Relaxed structures from a DFT study of these cases:
- a Si dangling bond (backed by three O) with added S near the interface of SiO2 on Si(001)
- a Si dangling bond (backed by three O) near the interface of SiO2 on Si(001)

They can include metastable forms and reference structures, such as a clean host or a free molecule. Learned potentials proposed many of the starting structures, and made any amorphous part.

A periodic cell (H5O86SSi166, charge -1), relaxed in HSE06:
258
Lattice="12.1738 0 0 0 12.1738 0 -0.3008 0.1299 29.8115" pbc="T T T"
O 0.967 8.327 0.04
O 5.978 6.077 0.134
Si 9.376 11.262 0.129
O 3.825 1.376 0.255
Si 2.463 8.953 0.409
O 10.435 10.111 0.511
Si 2.272 0.92 0.563
Si 4.486 5.554 0.645
Si 5.304 1.917 0.717
Si 7.466 6.621 0.692
Si 11.728 7.68 0.661
Si 7.134 10.57 0.652
Si 11.912 3.912 0.766
Si 9.565 3.293 0.928
O 9.874 0.32 1.032
Si 2.332 10.979 1.701
Si 3.523 7.344 1.831
Si 6.124 0.077 1.946
Si 10.915 9.438 1.946
Si 1.123 2.433 1.969
Si 12.106 5.873 2.011
Si 7.211 8.593 1.952
Si 4.827 3.739 2.078
Si 8.418 4.976 2.062
Si 9.665 1.4 2.243
Si 0.525 10.418 3.183
Si 4.181 11.56 3.162
Si 2.926 3.145 3.327
Si 1.774 6.646 3.273
Si 5.327 8.014 3.251
Si 9.044 9.097 3.349
Si 6.644 4.289 3.425
Si 10.252 5.561 3.408
Si 7.809 0.691 3.455
Si 11.59 1.783 3.465
Si 3.549 1.224 4.57
Si 1.132 8.552 4.557
Si 4.755 9.806 4.642
Si 10.88 3.681 4.704
Si 2.37 4.922 4.733
Si 5.994 6.185 4.651
Si 8.445 10.964 4.686
Si -0.044 12.111 4.738
Si 7.205 2.487 4.802
Si 9.656 7.35 4.777
Si 1.784 0.615 6.026
Si 5.331 1.84 6.029
Si 4.205 5.536 6.048
Si 11.527 7.977 6.031
Si 2.933 9.162 5.984
Si 6.596 10.373 6.022
Si 9.066 3.078 6.086
Si 0.524 4.311 6.053
Si 7.801 6.743 6.067
Si 10.263 11.561 6.058
Si 9.669 1.235 7.403
Si 1.143 2.461 7.372
Si 4.776 3.683 7.387
Si 8.428 4.909 7.416
Si -0.072 6.14 7.396
Si 3.568 7.36 7.386
Si 7.205 8.565 7.417
Si 10.88 9.761 7.427
Si 2.358 10.972 7.388
Si 5.984 12.201 7.384
Si 7.82 0.647 8.735
Si 11.493 1.866 8.744
Si 2.955 3.086 8.742
Si 10.269 5.528 8.748
Si 6.599 4.28 8.759
Si 1.753 6.732 8.751
Si 5.389 7.947 8.772
Si 9.042 9.151 8.776
Si 0.529 10.402 8.762
Si 4.171 11.581 8.752
Si -0.079 0.063 10.117
Si 3.558 1.254 10.093
Si 7.229 2.468 10.112
Si 10.895 3.7 10.104
Si 2.37 4.906 10.113
Si 5.985 6.1 10.132
Si 9.633 7.308 10.133
Si 1.12 8.555 10.092
Si 4.784 9.774 10.118
Si 8.433 11.007 10.098
Si 5.388 1.857 11.444
Si 2.945 9.145 11.438
Si 1.74 0.671 11.479
Si 9.057 3.113 11.461
Si 0.563 4.286 11.469
Si 4.168 5.504 11.517
Si 7.812 6.683 11.507
Si 11.473 7.931 11.451
Si 6.61 10.408 11.459
Si 10.252 11.64 11.453
Si 5.995 0.063 12.822
Si 9.67 1.312 12.819
Si 4.804 3.65 12.847
Si -0.04 6.111 12.805
Si 3.527 7.356 12.848
Si 7.185 8.557 12.778
Si 10.823 9.774 12.752
Si 2.327 10.969 12.758
Si 1.181 2.494 12.887
Si 8.44 4.868 12.917
Si 8.985 9.212 14.108
Si 0.489 10.326 14.069
Si 4.138 11.566 14.113
Si 7.82 0.768 14.164
Si 11.487 1.917 14.204
Si 10.349 5.52 14.181
Si 1.73 6.709 14.243
Si 5.371 7.989 14.152
Si 3.044 3.027 14.278
Si 6.576 4.228 14.281
Si 9.716 7.417 15.421
Si 8.363 11.079 15.425
Si -0.109 12.155 15.386
Si 5.971 6.172 15.475
Si 1.044 8.56 15.548
Si 4.765 9.796 15.525
Si 3.592 1.114 15.603
Si 10.925 3.728 15.637
Si 2.499 4.907 15.593
Si 7.135 2.399 15.768
Si 7.934 6.615 16.637
Si 10.281 11.443 16.704
Si 1.768 0.126 16.763
Si 2.826 9.369 16.803
Si 6.426 10.941 16.756
Si 8.888 3.579 16.89
Si 0.683 4.353 16.938
Si 11.248 8.464 16.883
Si 5.511 1.044 17.016
Si 4.304 5.58 16.999
O 8.302 5.093 17.108
O 10.722 9.959 17.219
O 2.338 10.854 17.247
O 0.393 5.81 17.595
H 4.793 4.333 17.659
H 10.043 0.157 17.87
O 7.832 7.651 17.886
O 1.215 0.839 18.102
O 3.069 8.396 18.093
O 6.87 10.168 18.142
O 1.05 3.395 18.197
O 9.234 3.145 18.427
O 11.323 7.848 18.385
Si 4.129 7.296 18.645
Si 7.004 8.692 18.799
Si 11.738 6.373 18.867
O 5.52 8.083 18.925
Si 1.562 2.102 19.028
O 10.415 5.473 19.037
Si 4.543 1.283 19.24
O 3.171 2.187 19.214
Si 9.668 4.17 19.619
O 4.217 11.984 19.803
O 3.736 6.643 20.078
O 5.592 2.073 20.194
O 0.48 6.393 20.17
O 7.801 8.839 20.187
O 0.745 2.002 20.412
O 8.388 4.68 20.43
O 10.71 3.394 20.533
S 1.505 10.639 20.626
O 6.067 5.764 20.831
O 10.56 0.854 21.126
O 7.984 1.464 21.083
O 8.668 11.143 21.147
Si 3.328 11.329 21.08
Si 11.513 2.167 21.177
Si 4.666 6.379 21.386
Si 6.529 2.011 21.508
Si 7.25 4.933 21.527
Si 8.13 9.671 21.536
H 1.81 8.813 21.554
Si 9.088 0.432 21.654
Si 0.624 6.923 21.693
O 4.347 10.227 21.747
O 1.853 7.9 21.956
O 6.705 3.514 22.076
O 11.369 7.584 22.065
O 3.344 0.39 22.177
O 5.01 7.721 22.195
O 4.004 5.239 22.323
O 9.279 9.01 22.43
O 6.793 9.701 22.417
O 0.818 5.599 22.613
Si 5.249 9.263 22.616
O 5.87 1.082 22.663
O 11.761 2.606 22.716
O 7.775 5.794 22.795
Si 4.326 1.123 23.189
O 3.915 2.684 23.188
O 9.992 4.564 23.22
Si 10.429 8.208 23.192
O 9.026 0.535 23.273
Si 3.898 4.23 23.576
Si 11.016 3.486 23.846
Si 8.971 5.636 23.865
O 9.73 7.038 24.082
Si 1.102 5.27 24.155
O 11.283 9.126 24.224
O 4.995 9.405 24.226
O 2.494 4.502 24.319
O 11.28 0.221 24.496
Si 9.84 0.931 24.596
O 4.234 0.446 24.675
O -0.055 4.276 24.72
O 5.071 4.513 24.668
O 10.105 2.514 24.759
O 1.128 6.634 25.01
O 1.686 11.988 24.971
O 4.808 7.037 25.187
O 8.433 5.11 25.291
Si 5.436 8.494 25.48
Si 0.217 12.133 25.619
O 7.061 8.48 25.653
Si 3.083 12.262 25.746
Si 11.186 9.348 25.827
O 9.045 0.455 25.902
Si 4.965 5.589 25.866
O 9.598 9.399 26.119
O -0.24 10.719 26.302
Si 1.127 7.343 26.451
O 2.267 8.49 26.503
O 0.316 1.28 26.6
O 11.878 8.107 26.628
Si 8.085 9.253 26.641
O 2.912 1.365 26.744
O 3.297 10.986 26.715
Si 7.775 5.059 26.752
O 3.717 5.185 26.792
O 6.301 5.707 26.755
O 7.479 10.742 26.847
O 4.814 8.968 26.906
O 7.493 3.538 27.207
Si 3.312 9.467 27.248
Si 8.29 12.094 27.197
Si 1.566 1.9 27.468
O 1.762 3.52 27.641
O 1.409 6.175 27.562
O 7.285 1.027 27.793
Si 2.495 4.977 27.809
O 8.735 5.866 27.787
O 8.184 8.468 28.051
Si 7.298 2.51 28.425
O 9.337 11.738 28.379
Si 8.742 7.145 28.808
O 2.994 9.388 28.842
O 1.288 1.2 28.908
H -0.166 4.278 29.169
H 6.04 10.484 29.226
O 5.903 2.599 29.263
O 3.16 5.16 29.283
O 8.557 2.806 29.387
O 10.263 7.413 29.36

A periodic cell (H5O86SSi166, net moment 1 μB), relaxed in HSE06:
258
Lattice="12.1738 0 0 0 12.1738 0 -0.3008 0.1299 29.8115" pbc="T T T"
O 0.968 8.325 0.037
O 5.981 6.079 0.132
Si 9.373 11.259 0.134
O 3.821 1.375 0.251
Si 2.463 8.948 0.419
O 10.434 10.109 0.514
Si 2.27 0.919 0.571
Si 4.492 5.556 0.65
Si 5.3 1.913 0.72
Si 7.467 6.622 0.697
Si 11.728 7.68 0.661
Si 7.131 10.569 0.656
Si 11.911 3.91 0.767
Si 9.565 3.292 0.927
O 9.872 0.324 1.026
Si 2.331 10.978 1.704
Si 3.523 7.341 1.838
Si 10.915 9.436 1.949
Si 6.122 0.076 1.95
Si 1.122 2.434 1.974
Si 12.105 5.872 2.01
Si 7.211 8.593 1.956
Si 4.828 3.737 2.079
Si 8.419 4.974 2.062
Si 9.664 1.4 2.241
Si 0.524 10.416 3.186
Si 4.18 11.559 3.165
Si 2.927 3.145 3.329
Si 1.772 6.644 3.276
Si 5.328 8.012 3.255
Si 6.645 4.287 3.425
Si 10.252 5.56 3.409
Si 9.045 9.096 3.352
Si 7.809 0.69 3.456
Si 11.587 1.782 3.466
Si 3.55 1.223 4.572
Si 1.132 8.55 4.559
Si 4.755 9.805 4.645
Si 10.88 3.68 4.705
Si 2.37 4.92 4.735
Si 5.994 6.183 4.653
Si 8.445 10.963 4.686
Si -0.045 12.11 4.739
Si 7.206 2.486 4.802
Si 9.656 7.348 4.779
Si 1.784 0.614 6.026
Si 5.332 1.839 6.03
Si 4.205 5.534 6.049
Si 11.527 7.976 6.032
Si 2.933 9.16 5.986
Si 6.597 10.372 6.023
Si 9.067 3.078 6.087
Si 0.524 4.31 6.054
Si 7.801 6.741 6.069
Si 10.263 11.56 6.059
Si 9.67 1.235 7.404
Si 1.144 2.46 7.373
Si 4.777 3.681 7.387
Si 8.429 4.908 7.418
Si -0.071 6.139 7.397
Si 3.569 7.358 7.387
Si 7.205 8.564 7.417
Si 10.881 9.76 7.427
Si 2.359 10.971 7.388
Si 5.986 12.2 7.384
Si 7.822 0.646 8.736
Si 11.494 1.865 8.744
Si 2.956 3.085 8.742
Si 10.27 5.528 8.75
Si 6.6 4.278 8.76
Si 1.753 6.731 8.75
Si 5.389 7.945 8.773
Si 9.042 9.15 8.776
Si 0.53 10.402 8.761
Si 4.172 11.58 8.751
Si -0.078 0.062 10.116
Si 3.56 1.252 10.091
Si 7.231 2.466 10.113
Si 10.896 3.699 10.105
Si 2.371 4.905 10.111
Si 5.986 6.098 10.132
Si 9.633 7.309 10.134
Si 1.121 8.555 10.09
Si 4.785 9.774 10.116
Si 8.434 11.005 10.098
Si 5.389 1.854 11.442
Si 11.475 7.933 11.45
Si 2.946 9.145 11.435
Si 1.742 0.67 11.477
Si 9.06 3.111 11.461
Si 0.565 4.285 11.468
Si 4.168 5.502 11.517
Si 7.812 6.684 11.506
Si 6.61 10.406 11.457
Si 10.255 11.638 11.452
Si 5.997 0.061 12.821
Si 9.675 1.309 12.818
Si 4.803 3.645 12.845
Si -0.038 6.112 12.801
Si 3.528 7.356 12.844
Si 7.185 8.558 12.779
Si 10.826 9.774 12.754
Si 2.328 10.968 12.755
Si 1.182 2.492 12.885
Si 8.443 4.87 12.914
Si 8.987 9.209 14.107
Si 0.495 10.328 14.071
Si 4.138 11.562 14.111
Si 7.825 0.762 14.16
Si 11.492 1.915 14.203
Si 10.353 5.521 14.178
Si 1.732 6.71 14.237
Si 5.369 7.989 14.152
Si 3.042 3.025 14.279
Si 6.576 4.229 14.272
Si 9.719 7.415 15.422
Si 8.368 11.075 15.425
Si -0.107 12.155 15.392
Si 5.974 6.171 15.469
Si 1.048 8.558 15.548
Si 4.765 9.797 15.53
Si 3.587 1.107 15.604
Si 10.925 3.727 15.631
Si 2.498 4.91 15.589
Si 7.147 2.404 15.752
Si 7.937 6.609 16.63
Si 10.281 11.442 16.706
Si 1.768 0.114 16.774
Si 2.827 9.369 16.808
Si 6.434 10.935 16.756
Si 8.892 3.579 16.885
Si 0.682 4.35 16.926
Si 11.25 8.467 16.879
Si 5.525 1.045 16.985
Si 4.302 5.591 16.99
O 8.301 5.089 17.116
O 10.738 9.965 17.238
O 2.313 10.838 17.318
O 0.391 5.796 17.608
H 4.784 4.361 17.686
H 10.042 0.155 17.874
O 7.828 7.649 17.879
O 1.239 0.81 18.145
O 3.071 8.433 18.14
O 1.06 3.381 18.183
O 6.864 10.172 18.155
O 9.238 3.142 18.424
O 11.346 7.859 18.39
Si 4.135 7.302 18.64
Si 7.011 8.689 18.794
Si 11.725 6.371 18.861
O 5.525 8.085 18.948
Si 1.571 2.109 19.027
O 10.392 5.492 19.036
Si 4.58 1.32 19.193
O 3.183 2.175 19.231
Si 9.665 4.173 19.608
O 4.258 11.993 19.793
O 3.733 6.649 20.077
O 5.61 2.063 20.195
O 0.456 6.388 20.178
O 7.825 8.83 20.178
O 0.763 2.003 20.423
O 8.389 4.657 20.441
O 10.729 3.411 20.514
S 1.519 10.804 20.561
O 6.062 5.73 20.823
O 10.584 0.864 21.132
O 7.993 1.448 21.092
O 8.716 11.135 21.13
Si 3.484 11.394 21.095
Si 11.522 2.195 21.177
Si 4.669 6.356 21.372
Si 6.544 2.006 21.513
Si 7.253 4.92 21.534
H 1.851 8.721 21.474
Si 8.134 9.679 21.516
Si 9.111 0.426 21.655
Si 0.577 6.909 21.698
O 4.267 10.143 21.724
O 1.834 7.878 21.951
O 6.71 3.5 22.093
O 11.352 7.633 22.053
O 3.349 0.361 22.226
O 5.033 7.7 22.182
O 3.986 5.235 22.314
O 6.755 9.768 22.337
O 9.23 9.006 22.467
O 0.772 5.612 22.637
Si 5.259 9.234 22.606
O 5.86 1.066 22.654
O 11.768 2.628 22.715
O 7.768 5.796 22.794
Si 4.342 1.142 23.235
O 3.907 2.685 23.181
O 9.977 4.557 23.217
Si 10.404 8.214 23.206
O 9.041 0.509 23.27
Si 3.879 4.236 23.576
Si 11.003 3.487 23.853
Si 8.959 5.63 23.871
O 9.736 7.025 24.083
Si 1.078 5.272 24.178
O 11.275 9.136 24.221
O 5.005 9.403 24.202
O 2.465 4.487 24.299
O 11.303 0.229 24.482
Si 9.849 0.917 24.598
O 4.241 0.453 24.701
O 10.094 2.503 24.748
O -0.08 4.282 24.739
O 5.05 4.518 24.663
O 1.131 6.638 25.02
O 1.696 11.992 24.973
O 4.806 7.043 25.167
O 8.418 5.106 25.291
Si 5.439 8.494 25.475
O 7.061 8.488 25.639
Si 0.223 12.142 25.625
Si 11.18 9.356 25.831
Si 3.083 12.268 25.776
O 9.066 0.431 25.901
Si 4.953 5.599 25.863
O 9.593 9.403 26.11
O -0.24 10.726 26.296
Si 1.125 7.351 26.465
O 2.264 8.499 26.501
O 0.321 1.288 26.598
O 11.873 8.114 26.623
Si 8.081 9.256 26.642
O 6.291 5.718 26.746
O 3.296 10.989 26.73
O 2.91 1.377 26.754
Si 7.763 5.063 26.759
O 3.695 5.204 26.774
O 7.473 10.745 26.838
O 4.811 8.975 26.891
O 7.473 3.545 27.208
Si 8.292 12.09 27.199
Si 3.312 9.465 27.26
Si 1.562 1.911 27.483
O 1.758 3.531 27.639
O 1.401 6.184 27.574
O 7.292 1.034 27.774
Si 2.491 4.987 27.816
O 8.728 5.873 27.782
O 8.179 8.467 28.044
Si 7.296 2.511 28.426
O 9.333 11.727 28.38
Si 8.741 7.148 28.812
O 3 9.377 28.847
O 1.281 1.205 28.913
H -0.166 4.276 29.17
H 6.041 10.483 29.228
O 5.901 2.587 29.26
O 3.17 5.165 29.278
O 8.558 2.81 29.38
O 10.265 7.418 29.353

A periodic cell (H5O86SSi166, charge +1), relaxed in HSE06:
258
Lattice="12.1738 0 0 0 12.1738 0 -0.3008 0.1299 29.8115" pbc="T T T"
O 0.966 8.323 0.048
O 5.977 6.076 0.139
Si 9.383 11.26 0.122
O 3.826 1.379 0.268
Si 2.463 8.95 0.399
O 10.433 10.099 0.51
Si 2.273 0.927 0.555
Si 4.484 5.555 0.633
Si 7.137 10.573 0.642
Si 5.309 1.92 0.71
Si 7.468 6.622 0.683
Si 11.725 7.675 0.653
Si 11.907 3.912 0.759
Si 9.56 3.289 0.922
O 9.888 0.308 1.041
Si 2.333 10.981 1.708
Si 3.524 7.344 1.839
Si 6.128 0.076 1.946
Si 7.21 8.596 1.948
Si 10.911 9.436 1.946
Si 1.117 2.439 1.973
Si 12.106 5.869 2.02
Si 4.826 3.741 2.082
Si 8.417 4.974 2.059
Si 9.666 1.396 2.239
Si 5.33 8.014 3.248
Si 0.526 10.414 3.179
Si 4.184 11.56 3.157
Si 2.928 3.143 3.324
Si 1.774 6.646 3.272
Si 9.043 9.092 3.346
Si 6.645 4.287 3.424
Si 10.249 5.558 3.408
Si 7.81 0.687 3.454
Si 11.587 1.785 3.467
Si 3.556 1.221 4.575
Si 1.134 8.552 4.564
Si 4.759 9.806 4.644
Si 10.879 3.68 4.712
Si 2.367 4.917 4.738
Si 5.992 6.183 4.655
Si 8.449 10.962 4.689
Si -0.042 12.109 4.738
Si 7.208 2.483 4.803
Si 9.654 7.347 4.78
Si 1.785 0.612 6.025
Si 5.334 1.841 6.031
Si 4.205 5.531 6.048
Si 11.527 7.976 6.029
Si 2.937 9.162 5.985
Si 6.598 10.372 6.021
Si 9.066 3.077 6.089
Si 0.524 4.311 6.057
Si 7.801 6.74 6.069
Si 10.265 11.562 6.058
Si 9.67 1.234 7.407
Si 1.145 2.456 7.375
Si 4.776 3.679 7.393
Si 8.427 4.907 7.42
Si -0.074 6.141 7.4
Si 3.57 7.358 7.387
Si 7.205 8.565 7.418
Si 10.883 9.761 7.426
Si 2.363 10.971 7.392
Si 5.988 12.201 7.387
Si 7.819 0.648 8.736
Si 11.493 1.866 8.745
Si 2.957 3.081 8.744
Si 1.757 6.729 8.749
Si 6.602 4.278 8.761
Si 10.271 5.525 8.75
Si 5.391 7.943 8.773
Si 9.041 9.152 8.773
Si 0.53 10.403 8.761
Si 4.172 11.584 8.753
Si -0.076 0.063 10.115
Si 3.561 1.252 10.1
Si 7.23 2.467 10.116
Si 10.895 3.699 10.107
Si 2.369 4.902 10.11
Si 5.986 6.098 10.132
Si 9.63 7.309 10.127
Si 1.124 8.553 10.085
Si 4.786 9.774 10.117
Si 8.435 11.008 10.096
Si 5.389 1.858 11.447
Si 11.474 7.931 11.444
Si 2.943 9.144 11.439
Si 10.249 11.646 11.449
Si 1.736 0.672 11.48
Si 9.061 3.112 11.461
Si 0.569 4.282 11.469
Si 4.173 5.496 11.515
Si 7.817 6.683 11.509
Si 6.608 10.412 11.46
Si 10.824 9.775 12.735
Si 5.998 0.065 12.826
Si 9.672 1.312 12.82
Si -0.037 6.112 12.792
Si 3.531 7.349 12.835
Si 7.183 8.558 12.771
Si 2.328 10.97 12.755
Si 1.184 2.492 12.89
Si 4.804 3.647 12.851
Si 8.442 4.867 12.914
Si 8.988 9.219 14.108
Si 0.478 10.33 14.072
Si 4.131 11.566 14.116
Si 7.821 0.769 14.165
Si 11.486 1.922 14.202
Si 10.362 5.515 14.185
Si 1.735 6.699 14.243
Si 5.372 7.988 14.16
Si 3.047 3.024 14.284
Si 6.585 4.225 14.282
Si 9.722 7.418 15.4
Si 8.36 11.078 15.422
Si -0.116 12.162 15.385
Si 5.972 6.167 15.468
Si 1.039 8.552 15.524
Si 4.762 9.798 15.521
Si 3.594 1.111 15.611
Si 10.931 3.727 15.642
Si 2.507 4.906 15.596
Si 7.138 2.399 15.77
Si 7.942 6.618 16.648
Si 10.275 11.452 16.713
Si 1.759 0.129 16.769
Si 2.817 9.367 16.817
Si 6.423 10.948 16.767
Si 8.893 3.578 16.897
Si 0.688 4.358 16.949
Si 11.244 8.468 16.899
Si 5.515 1.051 17.02
Si 4.312 5.583 17.008
O 8.306 5.096 17.094
O 10.733 9.966 17.213
O 2.308 10.844 17.253
O 0.39 5.818 17.592
H 4.797 4.332 17.662
H 10.034 0.156 17.885
O 7.835 7.661 17.881
O 1.211 0.844 18.106
O 3.061 8.397 18.104
O 6.874 10.175 18.143
O 1.057 3.4 18.203
O 9.232 3.146 18.429
O 11.323 7.851 18.392
Si 4.132 7.298 18.656
Si 7.008 8.699 18.807
Si 11.734 6.367 18.873
O 5.52 8.094 18.912
Si 1.563 2.106 19.038
O 10.408 5.473 19.022
Si 4.554 1.295 19.244
O 3.174 2.181 19.212
Si 9.67 4.17 19.625
O 4.234 11.983 19.795
O 3.74 6.645 20.081
O 5.598 2.076 20.198
O 0.476 6.389 20.172
O 7.808 8.839 20.187
O 0.752 1.998 20.421
O 8.39 4.679 20.431
O 10.727 3.401 20.523
S 1.517 10.689 20.6
O 6.068 5.757 20.825
O 10.565 0.858 21.123
O 7.988 1.464 21.081
O 8.678 11.144 21.137
Si 3.38 11.348 21.087
Si 11.516 2.173 21.184
Si 4.672 6.369 21.392
Si 6.537 2.014 21.515
Si 7.253 4.934 21.532
H 1.815 8.792 21.548
Si 8.135 9.678 21.538
Si 9.093 0.433 21.654
Si 0.615 6.918 21.699
O 4.331 10.197 21.734
O 1.855 7.892 21.947
O 6.71 3.515 22.082
O 11.371 7.602 22.058
O 3.352 0.383 22.187
O 5.021 7.715 22.193
O 4.002 5.235 22.323
O 9.275 9.014 22.437
O 6.787 9.719 22.401
O 0.811 5.601 22.619
Si 5.256 9.254 22.618
O 5.87 1.08 22.661
O 11.761 2.611 22.719
O 7.777 5.802 22.793
Si 4.333 1.13 23.204
O 3.91 2.684 23.186
O 9.99 4.564 23.215
Si 10.429 8.213 23.196
O 9.028 0.531 23.27
Si 3.893 4.229 23.581
Si 11.01 3.488 23.851
Si 8.973 5.639 23.863
O 9.738 7.037 24.08
Si 1.095 5.269 24.164
O 11.289 9.13 24.223
O 4.996 9.404 24.221
O 2.488 4.5 24.32
O 11.282 0.224 24.492
Si 9.839 0.93 24.596
O 4.236 0.446 24.682
O -0.062 4.278 24.727
O 5.067 4.511 24.671
O 10.098 2.513 24.758
O 1.126 6.636 25.012
O 1.687 11.992 24.971
O 4.81 7.037 25.185
O 8.433 5.112 25.288
Si 5.438 8.493 25.479
O 7.062 8.481 25.649
Si 0.216 12.137 25.618
Si 11.187 9.353 25.827
Si 3.081 12.266 25.753
O 9.043 0.451 25.9
Si 4.965 5.59 25.866
O 9.598 9.403 26.114
O -0.239 10.723 26.303
Si 1.124 7.348 26.452
O 2.265 8.494 26.503
O 0.314 1.284 26.6
O 11.876 8.112 26.63
Si 8.087 9.253 26.636
O 2.911 1.371 26.747
Si 7.774 5.055 26.746
O 3.294 10.992 26.724
O 3.716 5.191 26.794
O 6.301 5.704 26.758
O 4.814 8.972 26.903
O 7.479 10.739 26.855
O 7.494 3.533 27.2
Si 3.313 9.469 27.243
Si 8.29 12.091 27.194
Si 1.562 1.908 27.461
O 1.756 3.527 27.643
O 1.406 6.183 27.567
O 7.284 1.02 27.798
Si 2.49 4.983 27.804
O 8.736 5.855 27.788
O 8.19 8.465 28.047
Si 7.299 2.507 28.415
O 9.342 11.741 28.378
Si 8.743 7.139 28.796
O 2.996 9.386 28.842
O 1.286 1.212 28.908
H -0.159 4.279 29.166
H 6.034 10.485 29.224
O 5.905 2.601 29.261
O 3.153 5.163 29.285
O 8.554 2.802 29.387
O 10.263 7.402 29.363
